Relaxed surfaces of BiTiOsO6 (R3)

Miller indices refer to the conventional cell with roughly a = 5.4 Å, c = 13.4 Å. A slab's termination, or an adsorbate's site, needn't be the most stable one. Unless it was free, the lattice is the bulk crystal's, which may come from another functional.

A (02-21) slab (10 Bi, 60 O, 10 Os and 10 Ti atoms), relaxed in r2SCAN with the first 30 atoms held:
90
Lattice="9.4411 0 0 3.1438 10.4787 0 0 0 26.2637" pbc="T T F"
Ti 8.118 3.259 11.312
Ti 9.69 8.498 11.312
O 9.906 4.215 11.613
O 11.478 9.454 11.613
O 4.367 1.255 11.901
O 5.939 6.494 11.901
O 9.228 1.664 12.025
O 10.8 6.904 12.025
Os 1.948 5.118 12.457
Os 3.52 10.358 12.457
O 2.668 3.311 12.77
O 4.24 8.55 12.77
O 7.549 3.725 13.028
O 9.121 8.964 13.028
Bi 6.286 0.943 13.112
Bi 7.858 6.182 13.112
O 1.96 0.678 13.285
O 3.532 5.917 13.285
Ti 3.398 1.827 13.65
Ti 4.97 7.066 13.65
O 5.186 2.782 13.95
O 6.758 8.021 13.95
O 10.66 5.062 14.238
O 12.231 10.301 14.238
O 4.508 0.232 14.363
O 6.08 5.471 14.363
Os 6.669 3.686 14.794
Os 8.241 8.925 14.794
O 7.389 1.878 15.108
O 8.961 7.118 15.108
O 8.816 2.86 6.969
O 10.388 8.1 6.969
O 1.378 0.778 7.767
O 2.95 6.018 7.767
Os 0.832 2.428 8.016
Os 2.403 7.668 8.016
Bi 7.092 3.407 8.222
O 2.188 3.557 8.17
Bi 8.663 8.646 8.222
O 3.759 8.796 8.169
O 6.16 1.499 8.432
O 7.732 6.738 8.432
Ti 3.712 4.64 9.184
Ti 5.284 9.88 9.184
O 3.593 0.487 9.266
O 5.165 5.726 9.266
O 8.912 2.749 9.351
O 10.483 7.988 9.351
O 4.419 3.072 9.709
O 5.992 8.312 9.709
Os 5.151 1.305 10.061
Os 6.723 6.544 10.061
O 7.411 4.701 10.312
O 8.983 9.941 10.312
O 2.794 5.157 10.633
O 4.366 10.397 10.633
O 6.706 2.107 10.943
O 8.277 7.347 10.943
Bi 1.66 2.33 11.004
Bi 3.232 7.569 11.004
O 2.829 2.259 15.36
O 4.401 7.498 15.36
Bi 3.036 4.741 15.491
Bi 4.608 9.981 15.491
O 8.208 4.474 15.701
O 9.78 9.714 15.701
Ti 8.039 0.444 16.123
Ti 9.61 5.684 16.123
O 0.452 1.344 16.226
O 2.024 6.583 16.226
O 5.895 3.615 16.564
O 7.467 8.854 16.564
O 1.319 4.076 16.703
O 2.891 9.316 16.703
Os 1.844 2.25 17.24
Os 3.416 7.489 17.24
O 2.552 0.445 17.613
O 4.124 5.685 17.614
O 7.514 1.153 17.695
O 9.086 6.392 17.695
O 3.436 2.974 17.988
Bi 7.917 3.2 18.029
Ti 4.881 4.067 18.042
O 5.008 8.213 17.988
Bi 9.489 8.439 18.029
Ti 6.453 9.306 18.042
O 0.762 2.352 18.657
O 2.334 7.591 18.658
O 6.193 3.736 19.221
O 7.765 8.975 19.221

A (02-21) slab (10 Bi, 60 O, 10 Os and 10 Ti atoms), relaxed in r2SCAN with the first 34 atoms held:
90
Lattice="9.4411 0 0 3.1438 10.4787 0 0 0 26.1298" pbc="T T F"
O 4.367 1.255 10.898
O 5.939 6.494 10.898
O 9.228 1.664 11.022
O 10.8 6.904 11.022
Os 1.948 5.118 11.453
Os 3.52 10.358 11.453
O 2.668 3.311 11.767
O 4.24 8.55 11.767
O 7.549 3.725 12.025
O 9.121 8.964 12.025
Bi 6.286 0.943 12.109
Bi 7.858 6.182 12.109
O 1.96 0.678 12.281
O 3.532 5.917 12.281
Ti 3.398 1.827 12.647
Ti 4.97 7.066 12.647
O 5.186 2.782 12.947
O 6.758 8.021 12.947
O 10.66 5.062 13.235
O 12.231 10.301 13.235
O 4.508 0.232 13.36
O 6.08 5.471 13.36
Os 6.669 3.686 13.791
Os 8.241 8.925 13.791
O 7.389 1.878 14.105
O 8.961 7.118 14.105
O 2.829 2.292 14.363
Bi 3.138 4.75 14.446
O 4.401 7.532 14.363
Bi 4.71 9.989 14.446
O 8.253 4.484 14.619
O 9.825 9.724 14.619
Ti 8.119 0.394 14.984
Ti 9.691 5.633 14.984
Bi 7.366 3.49 7.389
Bi 8.938 8.729 7.389
O 6.223 1.705 7.511
O 2.445 4.03 7.487
O 7.795 6.944 7.511
O 4.017 9.27 7.487
O 3.611 0.74 8.076
O 5.182 5.979 8.076
O 8.979 2.692 8.45
Ti 3.883 4.668 8.408
O 10.551 7.931 8.45
Ti 5.455 9.907 8.408
O 4.636 3.17 8.969
O 6.208 8.409 8.969
Os 5.176 1.337 9.092
Bi 1.599 2.808 9.076
Os 6.748 6.576 9.092
Bi 3.171 8.048 9.075
O 7.312 4.648 9.2
O 8.884 9.887 9.2
O 1.35 0.016 9.794
O 2.922 5.255 9.794
O 6.757 1.977 10.056
O 8.329 7.217 10.056
Ti 8.257 3.075 10.438
O 9.937 4.253 10.434
Ti 9.829 8.314 10.438
O 11.509 9.493 10.434
O 9.806 1.439 15.309
O 11.378 6.678 15.309
O 5.797 3.725 15.495
O 7.368 8.964 15.495
O 1.34 4.078 15.717
O 2.912 9.318 15.717
Os 1.944 2.239 16.205
Os 3.516 7.478 16.205
O 2.518 0.404 16.494
O 4.09 5.643 16.493
O 7.549 0.985 16.789
Bi 8.432 3.117 16.841
O 9.12 6.225 16.789
Bi 10.004 8.356 16.841
O 3.531 3.011 16.975
O 5.103 8.25 16.974
Ti 5.009 4.045 17.07
Ti 6.581 9.284 17.07
O 0.832 2.391 17.712
O 2.404 7.63 17.712
O 6.215 2.664 17.976
O 7.787 7.904 17.976
O 4.563 0.138 18.118
O 6.135 5.377 18.118
Os 6.233 0.759 18.187
Os 7.804 5.999 18.188
O 6.975 0.079 19.545
O 8.545 5.321 19.546

A (10-11) slab (6 Bi, 36 O, 6 Os and 6 Ti atoms, net moment 0.4 μB), relaxed in r2SCAN with the first 22 atoms held:
54
Lattice="5.4834 0 0 0.0013 9.4411 0 0 0 27.8709" pbc="T T F"
O 4.297 4.366 11.587
O 1.556 9.087 11.587
O 0.295 1.959 11.817
O 3.037 6.68 11.817
Bi 2.75 1.565 11.953
O 1.447 4.507 12
Bi 0.009 6.285 11.953
O 4.19 9.227 12
Ti 0.006 3.398 12.988
Ti 2.748 8.118 12.988
O 3.963 2.667 13.794
O 1.222 7.388 13.794
O 2.504 0.464 13.959
O 5.247 5.185 13.959
O 1.226 2.828 14.282
O 3.968 7.548 14.282
Os 2.751 1.948 15.171
Os 0.01 6.668 15.171
O 4.3 1.218 16.054
O 1.559 5.938 16.054
O 3.041 3.531 16.284
O 0.299 8.252 16.284
O 2.651 2.465 7.004
O 5.394 7.185 7.004
Bi 2.508 4.463 7.437
Bi 5.25 9.183 7.437
O 0.412 4.616 7.669
O 3.154 9.335 7.669
Ti 2.698 1.422 8.512
Ti 5.44 6.143 8.512
O 1.082 1.127 9.263
O 3.825 5.847 9.264
O 2.508 3.64 9.438
O 5.25 8.36 9.438
O 3.965 1.321 9.877
O 1.224 6.042 9.878
Os 5.479 0.366 10.689
Os 2.738 5.086 10.689
Bi 5.362 3.584 16.232
Bi 2.61 8.251 16.211
O 1.609 1.069 16.491
O 4.351 5.788 16.491
Ti 5.424 0.507 17.346
Ti 2.692 5.168 17.37
O 3.82 9.108 18.148
O 5.244 2.301 18.166
O 1.083 4.394 18.152
O 2.505 7.027 18.186
O 3.746 4.529 18.941
O 1.026 9.308 19.008
Os 5.303 3.761 19.438
Os 2.55 8.484 19.41
O 0.248 3.587 21.049
O 3.093 8.265 20.984

A (10-11) slab (6 Bi, 36 O, 6 Os and 6 Ti atoms, net moment 0.9 μB), relaxed in r2SCAN with the first 22 atoms held:
54
Lattice="5.4834 0 0 0.0013 9.4411 0 0 0 27.8709" pbc="T T F"
O 4.297 4.366 11.587
O 1.556 9.087 11.587
O 0.295 1.959 11.817
O 3.037 6.68 11.817
Bi 2.75 1.565 11.953
O 1.447 4.507 12
Bi 0.009 6.285 11.953
O 4.19 9.227 12
Ti 0.006 3.398 12.988
Ti 2.748 8.118 12.988
O 3.963 2.667 13.794
O 1.222 7.388 13.794
O 2.504 0.464 13.959
O 5.247 5.185 13.959
O 1.226 2.828 14.282
O 3.968 7.548 14.282
Os 2.751 1.948 15.171
Os 0.01 6.668 15.171
O 4.3 1.218 16.054
O 1.559 5.938 16.054
O 3.041 3.531 16.284
O 0.299 8.252 16.284
O 2.65 2.467 7.005
O 5.393 7.188 7.005
Bi 2.508 4.465 7.437
Bi 5.251 9.186 7.437
O 0.413 4.619 7.67
O 3.155 9.338 7.669
Ti 2.697 1.424 8.513
Ti 5.439 6.146 8.514
O 1.082 1.127 9.263
O 3.823 5.848 9.263
O 2.507 3.641 9.439
O 5.25 8.361 9.439
O 3.965 1.322 9.878
O 1.222 6.043 9.881
Os 5.479 0.366 10.69
Os 2.737 5.086 10.69
Bi 5.39 3.579 16.22
Bi 2.63 8.191 16.192
O 1.582 1.098 16.494
O 4.322 5.812 16.497
Ti 5.445 0.525 17.297
Ti 2.712 5.134 17.348
O 1.071 4.382 18.134
O 3.785 9.091 18.128
O 5.231 2.296 18.167
O 2.475 7.026 18.209
O 3.738 4.529 18.944
O 1.038 9.331 19.065
Os 5.297 3.756 19.429
Os 2.54 8.481 19.394
O 3.195 8.208 20.917
O 0.254 3.573 21.038

A (01-15) slab (10 Bi, 60 O, 10 Os and 10 Ti atoms), relaxed in r2SCAN with the first 32 atoms held:
90
Lattice="9.4697 0 0 3.1312 10.4825 0 0 0 26.1468" pbc="T T F"
Bi 4.76 4.283 11.086
Bi 6.326 9.525 11.086
Ti 8.054 3.3 11.432
Ti 9.619 8.542 11.432
O 7.064 4.861 11.744
O 8.63 10.102 11.744
O 2.619 4.659 11.808
O 4.185 9.901 11.808
O 6.713 2.121 12.009
O 8.279 7.362 12.009
Os 4.968 1.369 12.479
Os 6.533 6.61 12.479
O 3.267 0.529 12.841
O 4.833 5.77 12.841
O 4.434 3.136 13.038
O 8.992 3.315 13.046
O 6 8.378 13.038
O 10.558 8.556 13.046
Bi 7.938 0.47 13.415
Bi 9.504 5.711 13.415
Ti 3.328 4.728 13.761
Ti 4.893 9.97 13.761
O 5.797 0.846 14.137
O 0.773 1.048 14.074
O 7.363 6.087 14.137
O 2.338 6.289 14.074
O 1.987 3.549 14.339
O 3.552 8.79 14.339
Os 9.711 2.797 14.809
Os 11.277 8.038 14.809
O 8.011 1.957 15.171
O 9.576 7.198 15.171
O 7.387 3.1 7.105
O 8.953 8.342 7.105
O 4.506 2.895 7.952
O 6.072 8.136 7.951
O 4.179 0.303 8.124
Os 6.012 3.801 8.113
O 5.745 5.544 8.124
Os 7.578 9.042 8.113
O 8.887 0.447 8.425
Bi 9.085 2.579 8.432
O 10.452 5.688 8.425
Bi 10.65 7.821 8.432
Ti 3.213 1.893 9.208
Ti 4.779 7.134 9.208
O 2.306 3.416 9.427
O 3.871 8.657 9.427
O 7.236 3.245 9.479
O 8.802 8.487 9.479
O 1.917 0.668 9.608
O 3.483 5.91 9.608
Os 1.665 5.164 10.127
Os 3.231 10.406 10.127
O 9.511 4.381 10.647
O 11.076 9.622 10.647
O 9.063 1.709 10.685
O 4.269 1.862 10.682
O 10.629 6.95 10.685
O 5.835 7.103 10.682
Bi 3.884 1.544 15.426
O 4.286 4.776 15.397
Bi 5.449 6.785 15.426
O 5.852 10.017 15.397
O 9.14 4.557 15.455
O 10.706 9.799 15.455
Ti 6.773 0.93 16.282
O 5.751 2.558 16.281
Ti 8.338 6.172 16.282
O 7.317 7.799 16.281
O 0.777 2.383 16.641
O 2.343 7.625 16.64
O 5.027 0.078 16.664
O 6.593 5.319 16.664
Os 5.086 4.129 17.248
Os 6.652 9.37 17.248
O 3.477 3.051 17.555
O 5.043 8.293 17.555
O 7.657 1.107 17.816
O 9.222 6.348 17.816
O 2.629 0.443 17.985
O 4.195 5.684 17.985
Ti 1.974 2.107 18.051
Bi 8.449 3.048 18.136
Ti 3.54 7.348 18.051
Bi 10.015 8.289 18.136
O 6.084 3.626 18.684
O 7.65 8.867 18.684
O 10.17 2.512 19.287
O 11.736 7.753 19.287

A (01-12) slab (4 Bi, 24 O, 4 Os and 4 Ti atoms, net moment 2 μB), relaxed in r2SCAN with the first 15 atoms held:
36
Lattice="5.4651 0 0 0.0035 5.4834 0 0 0 28.7077" pbc="T T F"
O 2.415 0.293 11.453
O 5.029 2.501 11.465
O 3.626 3.961 13.17
Ti 2.543 0.004 13.303
O 0.843 4.296 13.287
Os 5.165 2.748 13.375
O 3.93 1.223 13.582
O 1.098 1.447 13.641
Bi 0.034 0.009 15.067
O 5.163 3.037 15.311
O 2.311 5.245 15.323
O 0.904 1.222 17.029
O 3.587 1.557 17.146
Os 2.444 0.009 17.234
Ti 5.291 2.748 17.161
Bi 0.271 5.474 7.286
O 2.318 5.148 7.607
O 5.249 3.493 7.72
O 0.691 1.05 9.121
O 3.461 1.586 9.386
Ti 5.214 2.843 9.433
Os 2.427 5.452 9.519
O 1.269 3.847 9.843
O 3.839 4.21 9.877
Bi 2.732 2.708 11.294
O 1.175 3.992 17.424
O 3.837 4.191 17.541
Bi 2.856 2.794 19.06
O 2.372 0.261 19.185
O 5.02 2.459 19.208
Ti 2.732 0.09 20.946
O 3.794 4.065 20.863
Os 0.013 2.716 21.058
O 3.87 1.434 21.208
O 1.132 1.376 21.441
O 1.024 4.103 21.417
